Relaxed structures from a DFT study of one Ru atom on free-standing monolayer 1H-WSe2 with one Se vacancy in the upper face

They can include metastable forms and reference structures, such as a clean host or a free molecule. Learned potentials proposed many of the starting structures, and made any amorphous part.

A slab (RuSe53W27), relaxed in r2SCAN+rVV10:
81
Lattice="14.8463 8.5715 0 -14.8463 8.5715 0 0 0 17" pbc="T T F"
Se -0.001 0.025 6.707
Se -1.657 2.889 6.806
Se 1.655 2.889 6.806
Se -0.001 5.758 6.843
Se -11.534 8.592 6.811
Se 11.531 8.592 6.81
Se -1.655 14.303 6.809
Se 1.653 14.303 6.81
Se -4.95 2.88 6.858
Se 4.948 2.88 6.858
Se -9.885 5.727 6.851
Se -6.593 5.736 6.871
Se -3.302 5.736 6.867
Se 3.3 5.736 6.867
Se 6.591 5.735 6.871
Se 9.883 5.727 6.851
Se -8.245 8.593 6.865
Se -4.948 8.594 6.877
Se -1.653 8.601 6.87
Se 1.651 8.601 6.87
Se 4.946 8.594 6.877
Se 8.242 8.593 6.865
Se -6.603 11.446 6.87
Se 6.601 11.446 6.87
Se -3.299 11.451 6.867
Se -0.001 11.453 6.861
Se 3.297 11.452 6.867
W -1.593 0.944 8.424
W 1.589 0.944 8.425
W -0.002 15.323 8.431
W -6.594 3.829 8.534
W -3.287 3.815 8.516
W -0.001 3.83 8.481
W 3.285 3.815 8.516
W 6.592 3.829 8.534
W -11.556 6.694 8.486
W -8.251 6.688 8.529
W -4.945 6.685 8.54
W -1.648 6.688 8.527
W 1.646 6.688 8.527
W 4.943 6.685 8.54
W 8.249 6.688 8.529
W 11.554 6.694 8.486
W -9.912 9.544 8.514
W -6.603 9.544 8.539
W 6.601 9.544 8.539
W 9.91 9.544 8.513
W -3.298 9.553 8.539
W -0.001 9.553 8.533
W 3.296 9.553 8.539
W -4.949 12.405 8.529
W -1.643 12.423 8.517
W 1.641 12.423 8.517
W 4.947 12.405 8.53
Se -1.591 2.806 10.144
Se 1.589 2.807 10.144
Se -11.628 8.588 10.14
Se 11.627 8.588 10.139
Se -4.932 2.869 10.188
Se 4.93 2.869 10.188
Se -9.919 5.748 10.179
Se -6.601 5.734 10.2
Se -3.287 5.715 10.193
Se -0.001 5.715 10.178
Se 3.285 5.715 10.193
Se 6.599 5.734 10.2
Se 9.917 5.748 10.179
Se -8.27 8.593 10.194
Se -4.948 8.594 10.204
Se -1.648 8.592 10.199
Se 1.646 8.593 10.199
Se 4.946 8.594 10.204
Se 8.269 8.593 10.193
Se -6.6 11.453 10.2
Se -3.288 11.472 10.194
Se -0.001 11.471 10.189
Se 3.286 11.472 10.194
Se 6.598 11.453 10.2
Se -1.612 14.389 10.15
Se 1.61 14.389 10.15
Ru -0.002 0.054 10.293

A slab (RuSe53W27), relaxed in r2SCAN+rVV10:
81
Lattice="14.8463 8.5715 0 -14.8463 8.5715 0 0 0 17" pbc="T T F"
Ru -0.001 15.142 6.155
Se -0.002 0.176 7.124
Se -1.832 14.182 7.282
Se 1.829 14.182 7.284
Se -1.681 2.856 7.437
Se 1.679 2.855 7.438
Se -11.541 8.612 7.401
Se 11.539 8.613 7.401
Se -0.001 11.403 7.435
Se -4.96 2.87 7.491
Se 4.958 2.87 7.491
Se -9.846 5.716 7.464
Se -6.586 5.716 7.512
Se -3.305 5.713 7.504
Se -0.001 5.717 7.479
Se 3.302 5.713 7.504
Se 6.585 5.716 7.512
Se 9.845 5.716 7.464
Se -8.241 8.577 7.499
Se -4.955 8.563 7.517
Se -1.658 8.559 7.5
Se 1.656 8.559 7.5
Se 4.953 8.562 7.517
Se 8.239 8.577 7.499
Se -6.607 11.424 7.505
Se -3.319 11.395 7.479
Se 3.318 11.395 7.479
Se 6.606 11.424 7.504
W 0 15.377 8.841
W -13.303 9.446 9.001
W 13.299 9.447 9.001
W -0.001 3.771 9.099
W -11.548 6.716 9.055
W 11.546 6.717 9.056
W -9.922 9.53 9.135
W -0.001 9.528 9.145
W 9.92 9.531 9.135
W -4.944 12.39 9.145
W -1.626 12.378 9.093
W 1.624 12.377 9.093
W 4.942 12.39 9.144
W -6.597 3.809 9.173
W -3.296 3.791 9.151
W 3.294 3.79 9.151
W 6.595 3.809 9.173
W -8.247 6.672 9.164
W -4.943 6.66 9.184
W -1.646 6.651 9.163
W 1.643 6.651 9.163
W 4.941 6.66 9.184
W 8.245 6.672 9.164
W -6.604 9.525 9.177
W -3.301 9.521 9.171
W 3.299 9.521 9.171
W 6.602 9.525 9.178
Se -1.542 14.423 10.617
Se 1.54 14.422 10.618
Se -1.591 2.734 10.743
Se 1.589 2.733 10.742
Se -11.676 8.57 10.733
Se 11.673 8.571 10.733
Se -6.607 5.715 10.842
Se -3.281 5.685 10.835
Se -0.001 5.655 10.806
Se 3.278 5.684 10.835
Se 6.604 5.714 10.842
Se 9.952 5.744 10.785
Se -8.285 8.578 10.826
Se -4.948 8.575 10.845
Se -1.639 8.568 10.824
Se 1.637 8.568 10.824
Se 4.946 8.575 10.845
Se 8.282 8.578 10.826
Se -9.917 11.412 10.825
Se -6.585 11.442 10.831
Se 6.583 11.442 10.831
Se 9.914 11.413 10.826
Se -3.269 11.469 10.801
Se -0.001 11.464 10.786
Se 3.267 11.468 10.8
Se 4.893 14.315 10.785

A slab (RuSe53W27), relaxed in r2SCAN+rVV10:
81
Lattice="14.8463 8.5715 0 -14.8463 8.5715 0 0 0 17" pbc="T T F"
Ru 0.002 2.132 5.924
Se -0.001 0.042 7.497
Se -1.603 2.798 7.705
Se 1.601 2.798 7.705
Se -4.948 2.856 7.72
Se 4.946 2.856 7.719
Se -6.597 5.714 7.73
Se -3.293 5.703 7.732
Se -0.001 5.692 7.731
Se 3.291 5.703 7.732
Se 6.595 5.714 7.73
Se 9.897 5.714 7.706
Se -11.58 8.602 7.689
Se -8.259 8.575 7.726
Se -4.948 8.568 7.737
Se -1.649 8.561 7.74
Se 1.647 8.561 7.74
Se 4.946 8.568 7.737
Se 8.257 8.575 7.726
Se 11.578 8.602 7.689
Se -6.598 11.424 7.728
Se -3.293 11.427 7.724
Se -0.001 11.421 7.721
Se 3.29 11.427 7.724
Se 6.596 11.424 7.728
Se -1.627 14.289 7.674
Se 1.624 14.289 7.674
Se 4.947 14.285 7.706
W -11.576 6.687 9.34
W 11.574 6.687 9.34
W -13.316 9.419 9.324
W 13.314 9.419 9.323
W -0.001 15.373 9.269
W -3.297 3.785 9.38
W -0.001 3.79 9.407
W 3.295 3.785 9.38
W -1.642 6.648 9.403
W 1.64 6.648 9.403
W -8.261 6.667 9.385
W -4.944 6.659 9.398
W 4.942 6.659 9.398
W 8.259 6.667 9.385
W -9.928 9.526 9.381
W -6.606 9.521 9.396
W -3.298 9.528 9.399
W -0.001 9.526 9.399
W 3.296 9.528 9.399
W 6.604 9.521 9.396
W 9.926 9.526 9.381
W -8.251 12.375 9.39
W -4.941 12.387 9.384
W -1.637 12.401 9.374
W 1.634 12.401 9.374
W 4.938 12.387 9.384
W 8.249 12.376 9.39
Se -1.613 2.743 11.018
Se 1.611 2.744 11.018
Se -11.648 8.559 11.018
Se 11.646 8.559 11.018
Se -4.911 14.304 11.032
Se 4.909 14.304 11.032
Se -1.585 14.388 10.989
Se 1.582 14.388 10.989
Se 4.936 2.848 11.054
Se -6.608 5.712 11.054
Se -3.293 5.682 11.06
Se -0.001 5.69 11.076
Se 3.291 5.682 11.06
Se 6.606 5.712 11.054
Se -8.278 8.57 11.051
Se -4.951 8.569 11.062
Se -1.65 8.566 11.062
Se 1.648 8.566 11.062
Se 4.949 8.569 11.062
Se 8.276 8.57 11.051
Se -6.593 11.433 11.053
Se 6.591 11.433 11.053
Se 9.908 11.42 11.054
Se -3.284 11.454 11.052
Se -0.001 11.451 11.051
Se 3.282 11.454 11.052

A slab (RuSe53W27), relaxed in r2SCAN+rVV10:
81
Lattice="14.8463 8.5715 0 -14.8463 8.5715 0 0 0 17" pbc="T T F"
Se 0 -0.001 6.707
Se -1.654 2.864 6.809
Se 1.653 2.871 6.81
Se -9.881 5.704 6.844
Se -11.538 8.573 6.805
Se 11.539 8.571 6.809
Se -1.66 14.275 6.81
Se 1.653 14.275 6.805
Se -4.948 2.856 6.862
Se 4.947 2.857 6.859
Se -6.593 5.713 6.87
Se -3.301 5.713 6.866
Se -0.003 5.731 6.852
Se 3.299 5.718 6.865
Se 6.59 5.714 6.871
Se 9.88 5.707 6.852
Se -8.25 8.573 6.866
Se -4.952 8.57 6.878
Se -1.654 8.578 6.87
Se 1.65 8.578 6.871
Se 4.948 8.573 6.878
Se 8.247 8.572 6.867
Se -6.605 11.424 6.871
Se -3.304 11.425 6.864
Se -0.002 11.429 6.859
Se 3.296 11.428 6.867
Se 6.602 11.423 6.87
W -1.598 0.922 8.431
W -13.254 9.489 8.424
W 0.001 15.304 8.424
W -6.595 3.806 8.533
W -3.287 3.793 8.517
W -0.002 3.799 8.486
W 3.287 3.8 8.514
W 6.591 3.807 8.534
W -11.552 6.668 8.48
W -8.251 6.665 8.527
W -4.946 6.661 8.54
W -1.651 6.666 8.53
W 1.647 6.667 8.529
W 4.943 6.664 8.54
W 8.247 6.667 8.53
W 11.554 6.672 8.486
W -9.921 9.52 8.515
W -6.607 9.522 8.54
W -3.3 9.529 8.539
W -0.002 9.53 8.534
W 3.296 9.53 8.54
W 6.604 9.523 8.54
W 9.917 9.52 8.517
W -4.951 12.382 8.529
W -1.648 12.395 8.514
W 1.641 12.402 8.515
W 4.948 12.383 8.527
Se 1.602 2.791 10.14
Se -11.642 8.556 10.144
Se -1.616 14.359 10.14
Se 1.614 14.374 10.144
Se -4.933 2.847 10.188
Se -1.601 2.784 10.151
Se 4.928 2.847 10.188
Se -9.918 5.725 10.177
Se -6.603 5.712 10.199
Se -3.289 5.693 10.195
Se -0.002 5.691 10.178
Se 3.286 5.696 10.194
Se 6.598 5.713 10.2
Se 9.916 5.726 10.178
Se -8.275 8.57 10.193
Se -4.952 8.57 10.204
Se -1.649 8.571 10.2
Se 1.645 8.572 10.2
Se 4.948 8.573 10.204
Se 8.271 8.572 10.195
Se 11.634 8.565 10.151
Se -6.601 11.431 10.2
Se -3.291 11.448 10.194
Se 6.597 11.432 10.199
Se -0.002 11.45 10.188
Se 3.286 11.452 10.193
Ru -14.819 8.555 10.293

A slab (RuSe53W27, net moment 4 μB), relaxed in r2SCAN+rVV10:
81
Lattice="14.8463 8.5715 0 -14.8463 8.5715 0 0 0 17" pbc="T T F"
Se -0.004 0.015 6.707
Se -1.657 2.886 6.809
Se 1.65 2.886 6.809
Se -9.885 5.723 6.847
Se 9.877 5.723 6.847
Se -11.544 8.589 6.807
Se 11.536 8.589 6.807
Se -1.66 14.291 6.81
Se 1.652 14.291 6.81
Se -4.952 2.873 6.86
Se 4.944 2.873 6.86
Se -6.596 5.731 6.87
Se -3.305 5.734 6.865
Se -0.004 5.749 6.852
Se 3.297 5.734 6.865
Se 6.588 5.731 6.87
Se -8.255 8.591 6.868
Se -4.955 8.589 6.877
Se -1.656 8.595 6.87
Se 1.649 8.595 6.87
Se 4.947 8.589 6.877
Se 8.247 8.591 6.868
Se -6.607 11.441 6.871
Se -3.305 11.443 6.866
Se -0.004 11.445 6.858
Se 3.297 11.443 6.866
Se 6.599 11.441 6.871
W -1.599 0.939 8.427
W 1.591 0.939 8.427
W -0.004 15.325 8.426
W -6.596 3.824 8.534
W -3.293 3.815 8.514
W -0.004 3.818 8.485
W 3.285 3.815 8.514
W 6.588 3.824 8.534
W -11.557 6.686 8.484
W -8.255 6.683 8.529
W -4.949 6.681 8.539
W -1.653 6.684 8.529
W 1.645 6.684 8.529
W 4.941 6.681 8.539
W 8.247 6.683 8.529
W 11.549 6.686 8.484
W -9.926 9.538 8.518
W -6.61 9.54 8.54
W -3.304 9.546 8.539
W -0.004 9.547 8.534
W 3.296 9.546 8.539
W 6.602 9.54 8.54
W 9.919 9.538 8.518
W -4.953 12.401 8.528
W -1.648 12.413 8.514
W 1.64 12.413 8.514
W 4.945 12.401 8.528
Se -1.608 2.807 10.144
Se 1.6 2.807 10.144
Se -11.648 8.577 10.15
Se 11.64 8.577 10.15
Se -1.62 14.381 10.14
Se 1.612 14.381 10.14
Se -4.934 2.865 10.189
Se 4.926 2.865 10.189
Se -9.921 5.743 10.179
Se -6.605 5.73 10.199
Se -3.292 5.713 10.194
Se -0.004 5.709 10.178
Se 3.284 5.713 10.194
Se 6.597 5.73 10.199
Se 9.913 5.743 10.179
Se -8.279 8.589 10.194
Se -4.955 8.589 10.204
Se -1.651 8.588 10.2
Se 1.644 8.588 10.2
Se 4.947 8.589 10.204
Se 8.271 8.589 10.194
Se -6.603 11.449 10.2
Se 6.596 11.449 10.2
Se -3.293 11.466 10.193
Se -0.004 11.466 10.189
Se 3.285 11.466 10.193
Ru 14.843 8.571 10.293

A slab (RuSe53W27, net moment 4 μB), relaxed in r2SCAN+rVV10:
81
Lattice="14.8463 8.5715 0 -14.8463 8.5715 0 0 0 17" pbc="T T F"
Se -1.587 3.067 6.737
Se 11.404 8.426 6.736
Se 1.693 2.885 6.809
Se 0.038 5.8 6.847
Se -3.281 5.908 6.757
Se 8.096 8.472 6.757
Se -11.509 8.559 6.802
Se -4.996 14.224 6.846
Se -1.644 14.248 6.809
Se 1.686 14.273 6.803
Se -4.814 2.788 6.898
Se -9.863 5.703 6.866
Se -6.552 5.692 6.863
Se 3.312 5.717 6.859
Se 6.56 5.661 6.858
Se -8.225 8.549 6.859
Se -4.947 8.609 6.873
Se -1.615 8.644 6.858
Se 1.674 8.602 6.86
Se 4.924 8.565 6.873
Se -9.886 11.399 6.856
Se -6.605 11.406 6.86
Se -3.287 11.43 6.859
Se 0.038 11.447 6.856
Se 3.337 11.434 6.859
Se 6.648 11.413 6.863
Se -0.095 0.065 6.99
W -2.796 1.623 8.398
W -13.15 9.545 8.444
W 0.012 15.201 8.445
W -6.528 3.778 8.51
W 3.319 3.799 8.517
W 0.093 3.882 8.486
W -3.158 4.154 8.478
W 8.195 6.625 8.519
W -11.545 6.675 8.5
W -8.206 6.651 8.527
W -4.917 6.699 8.527
W -1.632 6.746 8.52
W 1.677 6.701 8.528
W 4.943 6.65 8.535
W 9.676 9.242 8.477
W -9.887 9.494 8.515
W -6.605 9.523 8.537
W -3.28 9.55 8.535
W 3.305 9.544 8.538
W 6.594 9.493 8.527
W 0.036 9.561 8.53
W -8.255 12.345 8.53
W -4.957 12.354 8.527
W -1.623 12.384 8.516
W 1.688 12.4 8.515
W 4.99 12.366 8.527
W -3.308 15.135 8.486
Ru -0.715 0.424 9.288
Se -4.751 2.751 10.036
Se 1.658 2.824 10.173
Se -1.536 2.941 10.198
Se -9.886 5.717 10.172
Se -6.547 5.675 10.184
Se 3.302 5.699 10.196
Se 6.573 5.666 10.202
Se 0.031 5.762 10.178
Se 11.538 8.444 10.197
Se -8.248 8.546 10.2
Se -11.6 8.566 10.167
Se -4.943 8.599 10.197
Se -1.613 8.631 10.202
Se 1.668 8.594 10.207
Se 4.935 8.566 10.197
Se -9.9 11.391 10.191
Se -6.601 11.415 10.207
Se -3.277 11.448 10.196
Se 6.665 11.417 10.184
Se 0.039 11.463 10.19
Se 3.329 11.455 10.2
Se -4.967 14.248 10.178
Se -1.61 14.309 10.172
Se 1.636 14.348 10.167
Se -3.261 5.861 10.264
Se 8.147 8.478 10.264

A slab (RuSe53W27, net moment 2 μB), relaxed in r2SCAN+rVV10:
81
Lattice="14.8463 8.5715 0 -14.8463 8.5715 0 0 0 17" pbc="T T F"
Se 0.452 16.683 6.435
Se -1.836 3.457 6.697
Se 1.675 2.884 6.811
Se 0.012 5.943 6.944
Se -11.345 8.497 6.872
Se 3.307 5.748 7.035
Se -9.861 11.424 7.024
Se 1.704 14.136 7.021
Se -6.595 5.715 7.138
Se 6.599 5.717 7.106
Se -3.38 5.871 7.095
Se -8.191 8.559 7.101
Se -1.672 8.648 7.132
Se 1.658 8.634 7.117
Se 4.947 8.575 7.123
Se 8.245 8.568 7.139
Se 11.553 8.56 7.12
Se -6.594 11.425 7.126
Se -3.303 11.441 7.149
Se -0.012 11.425 7.132
Se 3.317 11.402 7.127
Se 6.598 11.412 7.13
Se 9.853 11.427 7.105
Se -1.657 14.248 7.077
Se 5.011 14.229 7.072
Se -4.968 14.265 7.117
Ru -0.634 1.507 7.153
Se -4.956 8.614 7.156
W -13.146 9.297 8.325
W -0.054 3.975 8.449
W 3.271 3.775 8.612
W 3.312 15.226 8.646
W 0.077 15.304 8.567
W -3.361 3.896 8.696
W -1.643 6.704 8.738
W 1.639 6.68 8.715
W -9.913 9.506 8.69
W 6.574 3.799 8.755
W -8.254 6.665 8.776
W -4.976 6.711 8.819
W 4.929 6.652 8.758
W 8.242 6.652 8.79
W -6.611 9.537 8.808
W -0.001 9.544 8.803
W 3.309 9.525 8.803
W 6.586 9.516 8.799
W 9.917 9.525 8.79
W -3.31 9.556 8.828
W -4.963 12.38 8.804
W -1.639 12.398 8.799
W 1.655 12.354 8.782
W 4.953 12.372 8.789
W 8.236 12.373 8.797
W -3.312 15.225 8.77
W 13.187 9.206 8.865
Se 1.49 2.669 10.041
Se -1.605 2.8 10.19
Se 4.849 2.837 10.35
Se 0.001 5.646 10.34
Se -11.701 8.574 10.26
Se 1.618 14.39 10.331
Se -4.913 2.88 10.43
Se 3.247 5.621 10.355
Se -9.948 5.742 10.408
Se -3.283 5.725 10.426
Se 6.565 5.694 10.432
Se 1.65 8.54 10.441
Se -8.316 8.583 10.427
Se 8.247 8.57 10.446
Se -1.542 14.415 10.371
Se -6.625 5.716 10.467
Se 4.939 8.533 10.458
Se -4.968 8.601 10.497
Se -1.645 8.566 10.46
Se -6.644 11.443 10.46
Se 0.003 11.448 10.475
Se 3.301 11.439 10.47
Se 6.591 11.422 10.468
Se -3.294 11.473 10.485
Se -4.95 14.275 10.457
Se 11.463 8.486 10.565

A slab (RuSe53W27, net moment 2 μB), relaxed in r2SCAN+rVV10:
81
Lattice="14.8463 8.5715 0 -14.8463 8.5715 0 0 0 17" pbc="T T F"
Se -1.678 3.26 6.483
Se 1.724 14.232 6.747
Se 1.64 2.839 6.801
Se -3.349 5.843 6.824
Se 0.027 5.858 6.791
Se -11.586 8.585 6.845
Se -0.03 17.07 6.788
Se 4.937 2.861 6.883
Se -9.884 5.725 6.865
Se -6.609 5.737 6.869
Se 3.314 5.728 6.854
Se 6.614 5.724 6.915
Se 9.907 5.732 6.941
Se -8.278 8.594 6.892
Se -4.983 8.628 6.889
Se -1.669 8.649 6.853
Se 1.67 8.622 6.856
Se 4.978 8.572 6.888
Se 8.284 8.572 6.933
Se -0.013 11.449 6.874
Se 3.338 11.42 6.853
Se 6.619 11.428 6.882
Se 9.89 11.402 6.863
Se -6.616 11.45 6.911
Se -3.314 11.452 6.912
Se -1.725 14.246 6.87
Se 11.567 8.554 6.953
Ru -1.583 1.365 8.083
W -3.264 3.882 8.411
W -0.044 3.896 8.366
W 0.031 15.101 8.42
W 1.538 0.894 8.474
W -6.579 3.831 8.533
W 3.258 3.813 8.504
W -8.256 6.681 8.543
W -4.979 6.716 8.536
W -1.652 6.735 8.482
W 1.666 6.71 8.505
W -9.959 9.525 8.542
W 0.002 9.546 8.528
W 3.319 9.539 8.537
W 1.68 12.375 8.503
W 4.96 12.389 8.533
W 3.271 15.245 8.496
W 6.572 3.814 8.571
W 4.941 6.669 8.554
W 8.256 6.668 8.602
W -6.633 9.544 8.568
W -3.313 9.548 8.559
W 6.611 9.534 8.564
W 9.946 9.518 8.596
W -4.965 12.385 8.588
W -1.648 12.394 8.569
W -3.307 15.201 8.665
W 13.791 8.45 9.649
Se -1.618 2.877 10.005
Se 1.523 2.823 10.092
Se -3.287 5.743 10.139
Se -0.005 5.734 10.116
Se -4.87 2.908 10.161
Se 4.876 2.857 10.203
Se -9.924 5.735 10.184
Se -6.602 5.73 10.208
Se 3.263 5.703 10.19
Se 6.57 5.717 10.24
Se -11.693 8.566 10.176
Se -8.306 8.579 10.216
Se -4.97 8.593 10.225
Se -1.643 8.587 10.198
Se 1.656 8.588 10.192
Se 4.948 8.578 10.218
Se 8.249 8.597 10.244
Se -6.635 11.43 10.246
Se -3.295 11.435 10.243
Se 0.038 11.435 10.197
Se 3.314 11.442 10.199
Se 6.619 11.457 10.208
Se 1.652 14.292 10.16
Se -4.983 14.242 10.288
Se -1.568 14.309 10.291
Se 11.399 8.434 10.517

A slab (RuSe53W27, net moment 2 μB), relaxed in r2SCAN+rVV10:
81
Lattice="14.8463 8.5715 0 -14.8463 8.5715 0 0 0 17" pbc="T T F"
Se -1.507 3.386 6.604
Se 11.16 8.182 6.604
Se -0.064 0.036 6.846
Se -4.938 2.85 6.865
Se -3.314 5.869 6.922
Se 8.106 8.506 6.922
Se 1.692 2.861 6.984
Se -9.904 5.717 6.991
Se -6.601 5.74 6.963
Se 3.303 5.719 7.046
Se 6.557 5.68 7.038
Se 0.061 5.83 7.026
Se -11.546 8.589 6.952
Se -8.252 8.581 7.021
Se -4.959 8.615 7.04
Se -1.642 8.623 7.038
Se 4.906 8.558 7.04
Se -9.894 11.425 7.04
Se -3.302 11.422 7.046
Se 0.005 11.426 7.04
Se 3.288 11.427 7.021
Se 6.575 11.417 6.963
Se -5.019 14.174 7.026
Se -1.633 14.246 6.984
Se 1.634 14.275 6.952
Se 1.654 8.599 7.054
Se -6.621 11.409 7.054
Ru -2.356 1.359 7.398
W -3.192 3.904 8.459
W 9.869 9.382 8.459
W -6.587 3.802 8.576
W 0.022 3.837 8.613
W -11.589 6.69 8.624
W -13.252 9.487 8.586
W -3.313 15.204 8.613
W 0.004 15.304 8.586
W 3.301 3.8 8.697
W -8.247 6.662 8.657
W -4.953 6.674 8.655
W -1.662 6.699 8.668
W 1.678 6.699 8.722
W 4.939 6.658 8.717
W 8.213 6.66 8.667
W -9.921 9.51 8.681
W -6.621 9.517 8.715
W -3.297 9.536 8.717
W 0.006 9.541 8.722
W 3.294 9.546 8.715
W 6.589 9.523 8.655
W -4.963 12.339 8.722
W -8.26 12.367 8.721
W -1.641 12.383 8.697
W 1.649 12.407 8.681
W 4.953 12.382 8.657
W -1.163 0.671 9.086
Se -4.842 2.795 10.094
Se 1.598 2.785 10.291
Se -1.604 2.865 10.306
Se -9.926 5.73 10.301
Se -6.588 5.663 10.294
Se -3.299 5.662 10.284
Se -0.004 5.708 10.324
Se 9.901 5.72 10.324
Se 11.562 8.526 10.305
Se -11.655 8.562 10.305
Se 8.293 8.596 10.284
Se 6.648 11.444 10.294
Se -1.613 14.365 10.291
Se 1.603 14.383 10.305
Se 3.296 5.693 10.389
Se 6.602 5.716 10.375
Se -8.281 8.537 10.354
Se -4.957 8.547 10.36
Se -1.65 8.566 10.375
Se 1.657 8.594 10.396
Se 4.965 8.59 10.36
Se -9.917 11.398 10.371
Se -6.615 11.41 10.396
Se -3.283 11.441 10.389
Se 0.016 11.46 10.371
Se 3.312 11.473 10.354

A slab (RuSe53W27, net moment 4 μB), relaxed in r2SCAN+rVV10:
81
Lattice="14.8463 8.5715 0 -14.8463 8.5715 0 0 0 17" pbc="T T F"
Se -0.01 17.084 5.782
Se -11.432 8.582 7.718
Se 11.414 8.582 7.718
Se -1.737 2.815 7.755
Se 1.719 2.814 7.755
Se -9.873 5.723 7.811
Se -6.597 5.724 7.83
Se -3.318 5.711 7.808
Se -0.009 5.686 7.789
Se 3.3 5.711 7.808
Se 6.579 5.724 7.83
Se 9.855 5.723 7.811
Se -8.211 8.585 7.83
Se -4.939 8.585 7.832
Se -1.652 8.582 7.808
Se 1.634 8.582 7.808
Se 4.921 8.585 7.832
Se 8.193 8.585 7.83
Se -9.868 11.434 7.837
Se -6.6 11.44 7.829
Se 6.582 11.44 7.829
Se 9.85 11.434 7.837
Se -3.301 11.455 7.809
Se -0.009 11.474 7.812
Se 3.283 11.455 7.809
Se -1.655 14.358 7.759
Se 1.637 14.358 7.759
Ru -0.009 0.348 7.992
W -0.009 15.381 9.312
W -0.009 3.711 9.391
W -11.527 6.743 9.438
W 11.509 6.743 9.438
W -12.989 9.444 9.412
W 12.97 9.444 9.412
W -6.623 3.825 9.503
W -3.321 3.808 9.478
W 3.303 3.808 9.478
W 6.605 3.825 9.503
W -8.235 6.683 9.494
W -4.943 6.672 9.494
W -1.659 6.656 9.46
W 1.64 6.656 9.46
W 4.925 6.672 9.494
W 8.217 6.683 9.494
W -9.867 9.516 9.504
W -6.581 9.541 9.502
W -3.286 9.549 9.483
W -0.009 9.547 9.468
W 3.267 9.549 9.483
W 6.563 9.541 9.502
W 9.848 9.516 9.504
W -4.95 12.392 9.483
W 4.932 12.392 9.483
W -1.665 12.452 9.458
W 1.647 12.452 9.458
Se -1.642 2.76 11.084
Se 1.623 2.76 11.084
Se -0.009 5.63 11.077
Se -9.921 5.737 11.13
Se -3.287 5.708 11.147
Se 3.269 5.708 11.147
Se 9.903 5.737 11.129
Se -1.638 8.57 11.133
Se 1.62 8.57 11.133
Se -3.279 11.474 11.143
Se -0.009 11.49 11.112
Se 3.26 11.474 11.143
Se -1.6 14.443 11.063
Se 1.582 14.443 11.062
Se 4.949 2.865 11.156
Se -6.598 5.731 11.167
Se 6.58 5.731 11.167
Se -11.513 8.544 11.218
Se 11.495 8.544 11.218
Se -8.219 8.579 11.172
Se -4.922 8.587 11.157
Se 4.904 8.587 11.157
Se 8.201 8.579 11.172
Se -6.585 11.448 11.166
Se 6.567 11.448 11.166
Se 9.879 11.437 11.156

A slab (RuSe53W27, net moment 2 μB), relaxed in r2SCAN+rVV10:
81
Lattice="14.8463 8.5715 0 -14.8463 8.5715 0 0 0 17" pbc="T T F"
Se -1.613 3.084 6.715
Se 11.369 8.425 6.715
Se -3.293 5.916 6.779
Se 8.076 8.464 6.779
Se -4.867 2.809 6.898
Se 1.672 2.827 6.877
Se 6.554 5.65 6.893
Se -9.861 5.693 6.917
Se -6.565 5.7 6.895
Se 3.303 5.691 6.896
Se 0.035 5.787 6.879
Se -11.494 8.542 6.863
Se -8.226 8.547 6.911
Se 4.912 8.55 6.91
Se -4.949 8.613 6.91
Se -1.616 8.641 6.894
Se 1.668 8.591 6.901
Se -9.891 11.382 6.902
Se -6.607 11.402 6.901
Se -3.277 11.436 6.896
Se 0.043 11.445 6.902
Se 3.331 11.421 6.91
Se 6.627 11.405 6.895
Se -4.995 14.218 6.879
Se -1.613 14.28 6.877
Se 1.701 14.253 6.863
Se -0.012 0.006 6.989
W -2.799 1.615 8.376
W -6.549 3.78 8.532
W 0.049 3.857 8.51
W -3.172 4.143 8.479
W 8.194 6.621 8.546
W -1.638 6.735 8.547
W 9.671 9.246 8.478
W -13.138 9.453 8.524
W -3.316 15.171 8.51
W 0.09 15.221 8.524
W 3.315 3.776 8.559
W -8.204 6.647 8.575
W 4.936 6.635 8.57
W -11.536 6.66 8.558
W -4.92 6.697 8.559
W 1.672 6.683 8.561
W -9.881 9.489 8.576
W -6.6 9.521 8.581
W -3.279 9.55 8.571
W 3.3 9.526 8.581
W 6.586 9.483 8.559
W 0.032 9.554 8.572
W -8.259 12.338 8.572
W -4.953 12.352 8.561
W -1.613 12.382 8.559
W 1.687 12.383 8.576
W 4.987 12.352 8.575
Ru -0.881 0.507 9.16
Se -4.763 2.749 10.032
Se 1.637 2.796 10.185
Se -1.52 2.911 10.237
Se -9.873 5.699 10.224
Se -6.542 5.666 10.221
Se 0.023 5.74 10.2
Se 3.293 5.681 10.233
Se 6.575 5.665 10.235
Se 11.565 8.431 10.237
Se -11.578 8.536 10.244
Se 4.935 8.549 10.235
Se -4.937 8.593 10.235
Se -1.619 8.615 10.235
Se 1.66 8.574 10.246
Se -9.902 11.39 10.243
Se -6.597 11.417 10.246
Se -3.274 11.449 10.233
Se 6.667 11.403 10.221
Se 0.031 11.45 10.243
Se -4.961 14.252 10.2
Se -1.603 14.326 10.185
Se 1.665 14.329 10.244
Se -3.262 5.836 10.285
Se -8.234 8.54 10.25
Se 8.161 8.478 10.285
Se 3.332 11.431 10.25
